Relaxed structures: Ga(010) on Li3PO4(110) (lithiophosphate structure)

The metal film is strained to fit the substrate, and the learned potential PET-MAD placed it. DFT then relaxed the substrate's upper half and the film's two nearest planes, with the rest of the film rigid.

The interface (48 Ga, 36 Li, 48 O and 12 P atoms), relaxed in r2SCAN+rVV10:
144
Lattice="-7.978 4.8141 0 -7.978 -4.8141 0 0 0 33.8259" pbc="T T F"
O -8.675 -4.319 5.542
Li -8.407 -2.452 5.5
O -8.675 0.496 5.542
Li -8.407 2.363 5.5
Li -14.866 -0.051 5.764
Li -6.888 -0.051 5.764
O -6.639 -1.911 5.896
O -6.638 2.904 5.896
Li -11.325 -2.441 6.387
O -11.059 0.528 6.429
O -3.081 0.528 6.429
Li -11.325 2.373 6.387
O -9.677 -1.566 6.589
P -9.641 -0.01 6.629
P -1.663 -0.01 6.629
O -9.677 3.248 6.589
O -14.112 0.833 7.226
O -6.134 0.833 7.226
P -6.155 -2.438 7.259
P -6.155 2.376 7.259
O -12.704 -1.925 7.559
O -4.726 -1.925 7.559
Li -12.447 0.008 7.633
Li -4.468 0.008 7.633
O -9.121 0.432 8.03
O -1.143 0.432 8.03
Li -9.005 -2.399 8.252
Li -9.005 2.416 8.252
O -7.118 -1.965 8.376
O -7.118 2.849 8.376
Li -15.261 0.006 8.583
Li -7.283 0.006 8.583
Li -11.905 -2.409 9.32
Li -11.905 2.405 9.32
O -12.075 0.448 9.508
O -4.097 0.448 9.508
Li -10.184 -0.006 9.596
Li -2.206 -0.005 9.596
O -10.039 -1.944 9.833
O -10.039 2.87 9.833
Li -6.733 -2.415 10.225
Li -6.733 2.399 10.225
O -14.463 0.468 10.342
O -6.485 0.468 10.342
O -13.049 -1.589 10.638
O -5.071 -1.589 10.638
P -13.03 -0.046 10.617
P -5.052 -0.046 10.617
P -9.555 -2.457 11.209
O -9.538 0.814 11.19
O -1.556 0.814 11.188
P -9.555 2.357 11.211
O -8.122 -1.941 11.487
O -8.123 2.87 11.49
Li -15.852 -0.016 11.6
Li -7.875 -0.01 11.602
O -12.544 0.465 11.998
O -4.564 0.461 11.996
Li -4.412 -2.417 12.206
Li -4.418 2.398 12.224
O -10.507 -1.965 12.322
O -10.508 2.85 12.325
Li -10.677 -0.009 12.519
Li -2.697 -0.002 12.522
Li -7.356 -2.421 13.233
Li -7.337 2.404 13.247
O -7.489 -4.382 13.441
O -7.499 0.436 13.449
Li -13.588 -0.025 13.549
Li -5.613 0.019 13.549
O -5.513 -1.971 13.766
O -5.504 2.84 13.765
Li -10.131 -2.411 14.188
Li -10.109 2.41 14.195
O -9.88 0.475 14.291
O -1.889 0.476 14.292
O -8.465 -1.584 14.609
P -8.447 -0.037 14.578
P -0.456 -0.035 14.577
O -8.457 3.235 14.621
P -4.952 -2.433 15.12
O -12.905 0.838 15.201
O -4.922 0.829 15.168
P -4.971 2.385 15.154
O -11.532 -1.884 15.347
O -3.557 -1.871 15.366
Li -11.239 -0.05 15.497
Li -3.261 -0.004 15.506
O -7.92 -4.305 15.923
O -7.95 0.486 15.936
Li -7.797 -2.445 16.124
Li -7.752 2.364 16.138
O -5.911 -1.913 16.261
O -5.926 2.875 16.258
Li -14.152 -0.079 16.358
Li -6.171 0.06 16.359
Ga -4.926 -2.168 18.14
Ga -2.673 1.267 18.466
Ga -11.055 -0.892 18.638
Ga -9.382 2.86 18.717
Ga -5.009 0.28 18.979
Ga -6.851 -3.346 19.535
Ga -6.99 3.732 19.64
Ga -8.928 0.271 19.694
Ga -9.222 -2.135 20.49
Ga -3.285 -0.797 20.52
Ga -12.83 0.068 20.549
Ga -4.337 2.334 20.503
Ga -6.629 -1.091 20.605
Ga -6.873 1.452 20.599
Ga -0.978 0.186 20.695
Ga -10.884 1.561 20.736
Ga -9.64 -1.798 22.998
Ga -5.97 -1.606 22.998
Ga -3.657 -0.595 22.998
Ga -13.629 0.609 22.998
Ga -9.959 0.801 22.998
Ga -7.646 1.812 22.998
Ga -3.976 2.005 22.998
Ga -7.965 4.412 22.998
Ga -7.646 -3.002 24.423
Ga -11.635 -0.595 24.423
Ga -7.965 -0.402 24.423
Ga -5.651 0.609 24.423
Ga -1.981 0.801 24.423
Ga -11.954 2.005 24.423
Ga -9.64 3.016 24.423
Ga -5.97 3.208 24.423
Ga -6.968 -3.411 26.78
Ga -4.654 -2.4 26.78
Ga -10.957 -1.004 26.78
Ga -8.643 0.007 26.78
Ga -4.973 0.199 26.78
Ga -2.659 1.211 26.78
Ga -8.962 2.607 26.78
Ga -6.648 3.618 26.78
Ga -8.962 -2.208 28.204
Ga -6.649 -1.196 28.204
Ga -2.978 -1.004 28.204
Ga -0.665 0.007 28.204
Ga -12.951 0.199 28.204
Ga -10.637 1.211 28.204
Ga -6.968 1.403 28.204
Ga -4.654 2.414 28.204

The strained film alone (48 Ga atoms), relaxed in r2SCAN+rVV10:
48
Lattice="-7.978 4.8141 0 -7.978 -4.8141 0 0 0 33.8259" pbc="T T F"
Ga -4.7 -2.329 18.562
Ga -2.661 1.242 18.578
Ga -11.006 -0.958 18.662
Ga -5.088 0.309 18.669
Ga -9.301 2.755 18.709
Ga -6.972 3.69 19.62
Ga -6.866 -3.38 19.699
Ga -8.91 0.214 19.776
Ga -9.171 -2.19 20.525
Ga -3.398 -0.759 20.482
Ga -4.37 2.256 20.518
Ga -6.443 -1.073 20.581
Ga -12.793 0.01 20.578
Ga -6.86 1.423 20.604
Ga -1.02 0.093 20.698
Ga -10.875 1.578 20.717
Ga -9.64 -1.798 22.998
Ga -5.97 -1.606 22.998
Ga -3.657 -0.595 22.998
Ga -13.629 0.609 22.998
Ga -9.959 0.801 22.998
Ga -7.646 1.812 22.998
Ga -3.976 2.005 22.998
Ga -7.965 4.412 22.998
Ga -7.646 -3.002 24.423
Ga -11.635 -0.595 24.423
Ga -7.965 -0.402 24.423
Ga -5.651 0.609 24.423
Ga -1.981 0.801 24.423
Ga -11.954 2.005 24.423
Ga -9.64 3.016 24.423
Ga -5.97 3.208 24.423
Ga -6.968 -3.411 26.78
Ga -4.654 -2.4 26.78
Ga -10.957 -1.004 26.78
Ga -8.643 0.007 26.78
Ga -4.973 0.199 26.78
Ga -2.659 1.211 26.78
Ga -8.962 2.607 26.78
Ga -6.648 3.618 26.78
Ga -8.962 -2.208 28.204
Ga -6.649 -1.196 28.204
Ga -2.978 -1.004 28.204
Ga -0.665 0.007 28.204
Ga -12.951 0.199 28.204
Ga -10.637 1.211 28.204
Ga -6.968 1.403 28.204
Ga -4.654 2.414 28.204

The substrate's slab alone (36 Li, 48 O and 12 P atoms), relaxed in r2SCAN+rVV10:
96
Lattice="-7.978 4.8141 0 -7.978 -4.8141 0 0 0 33.8259" pbc="T T F"
O -8.675 -4.319 5.542
Li -8.407 -2.452 5.5
O -8.675 0.496 5.542
Li -8.407 2.363 5.5
Li -14.866 -0.051 5.764
Li -6.888 -0.051 5.764
O -6.639 -1.911 5.896
O -6.638 2.904 5.896
Li -11.325 -2.441 6.387
O -11.059 0.528 6.429
O -3.081 0.528 6.429
Li -11.325 2.373 6.387
O -9.677 -1.566 6.589
P -9.641 -0.01 6.629
P -1.663 -0.01 6.629
O -9.677 3.248 6.589
O -14.112 0.833 7.226
O -6.134 0.833 7.226
P -6.155 -2.438 7.259
P -6.155 2.376 7.259
O -12.704 -1.925 7.559
O -4.726 -1.925 7.559
Li -12.447 0.008 7.633
Li -4.468 0.008 7.633
O -9.121 0.432 8.03
O -1.143 0.432 8.03
Li -9.005 -2.399 8.252
Li -9.005 2.416 8.252
O -7.118 -1.965 8.376
O -7.118 2.849 8.376
Li -15.261 0.006 8.583
Li -7.283 0.006 8.583
Li -11.905 -2.409 9.32
Li -11.905 2.405 9.32
O -12.075 0.448 9.508
O -4.097 0.448 9.508
Li -10.184 -0.006 9.596
Li -2.206 -0.005 9.596
O -10.039 -1.944 9.833
O -10.039 2.87 9.833
Li -6.733 -2.415 10.225
Li -6.733 2.399 10.225
O -14.463 0.468 10.342
O -6.485 0.468 10.342
O -13.049 -1.589 10.638
O -5.071 -1.589 10.638
P -13.03 -0.046 10.617
P -5.052 -0.046 10.617
P -9.553 -2.453 11.214
O -9.535 0.819 11.192
O -1.557 0.819 11.192
P -9.553 2.361 11.214
O -8.12 -1.939 11.488
O -8.12 2.875 11.488
Li -15.851 -0.008 11.605
Li -7.872 -0.008 11.605
O -12.546 0.462 11.998
O -4.568 0.462 11.998
Li -4.419 -2.413 12.234
Li -4.419 2.401 12.234
O -10.507 -1.961 12.323
O -10.507 2.853 12.323
Li -10.677 -0.003 12.51
Li -2.699 -0.003 12.51
Li -7.323 -2.403 13.247
Li -7.323 2.411 13.247
O -7.49 -4.373 13.456
O -7.49 0.441 13.456
Li -13.579 0.005 13.577
Li -5.601 0.005 13.577
O -5.484 -1.977 13.796
O -5.484 2.838 13.796
Li -10.136 -2.402 14.197
Li -10.136 2.412 14.197
O -9.881 0.478 14.277
O -1.903 0.478 14.277
O -8.471 -1.577 14.605
P -8.45 -0.033 14.575
P -0.472 -0.033 14.575
O -8.471 3.237 14.605
P -4.966 -2.419 15.197
O -12.908 0.84 15.237
O -4.93 0.84 15.237
P -4.966 2.395 15.197
O -11.526 -1.88 15.399
O -3.548 -1.88 15.399
Li -11.259 -0.036 15.45
Li -3.281 -0.036 15.45
O -7.965 -4.323 15.937
O -7.965 0.491 15.937
Li -7.719 -2.461 16.072
Li -7.719 2.353 16.072
O -5.932 -1.913 16.282
Li -14.172 -0.048 16.332
Li -6.194 -0.049 16.332
O -5.932 2.901 16.282

The strained film alone (48 Ga atoms), relaxed in r2SCAN+rVV10:
48
Lattice="-7.978 4.8141 0 -7.978 -4.8141 0 0 0 33.8259" pbc="T T F"
Ga -4.814 -2.075 18.14
Ga -8.803 0.332 18.14
Ga -2.819 1.536 18.14
Ga -6.808 3.943 18.14
Ga -7.093 -3.127 18.151
Ga -11.082 -0.72 18.151
Ga -5.099 0.484 18.151
Ga -9.088 2.891 18.151
Ga -9.134 -1.907 19.74
Ga -6.766 -0.888 19.741
Ga -3.151 -0.704 19.74
Ga -0.783 0.316 19.741
Ga -13.123 0.5 19.74
Ga -10.755 1.519 19.741
Ga -7.14 1.703 19.74
Ga -4.772 2.723 19.741
Ga -9.773 -1.483 22.176
Ga -6.103 -1.29 22.176
Ga -3.79 -0.279 22.176
Ga -13.762 0.924 22.176
Ga -10.092 1.117 22.176
Ga -7.779 2.128 22.176
Ga -4.109 2.32 22.176
Ga -8.098 4.727 22.176
Ga -7.779 -2.686 23.6
Ga -11.768 -0.279 23.6
Ga -8.098 -0.087 23.6
Ga -5.784 0.924 23.6
Ga -2.114 1.117 23.6
Ga -12.087 2.32 23.6
Ga -9.773 3.331 23.6
Ga -6.103 3.524 23.6
Ga -7.1 -3.096 25.957
Ga -4.787 -2.085 25.957
Ga -11.089 -0.689 25.957
Ga -8.776 0.322 25.957
Ga -5.106 0.515 25.957
Ga -2.792 1.526 25.957
Ga -9.095 2.922 25.957
Ga -6.781 3.933 25.957
Ga -9.095 -1.892 27.382
Ga -6.781 -0.881 27.382
Ga -3.111 -0.689 27.382
Ga -0.798 0.322 27.382
Ga -13.084 0.515 27.382
Ga -10.77 1.526 27.382
Ga -7.1 1.718 27.382
Ga -4.787 2.729 27.382
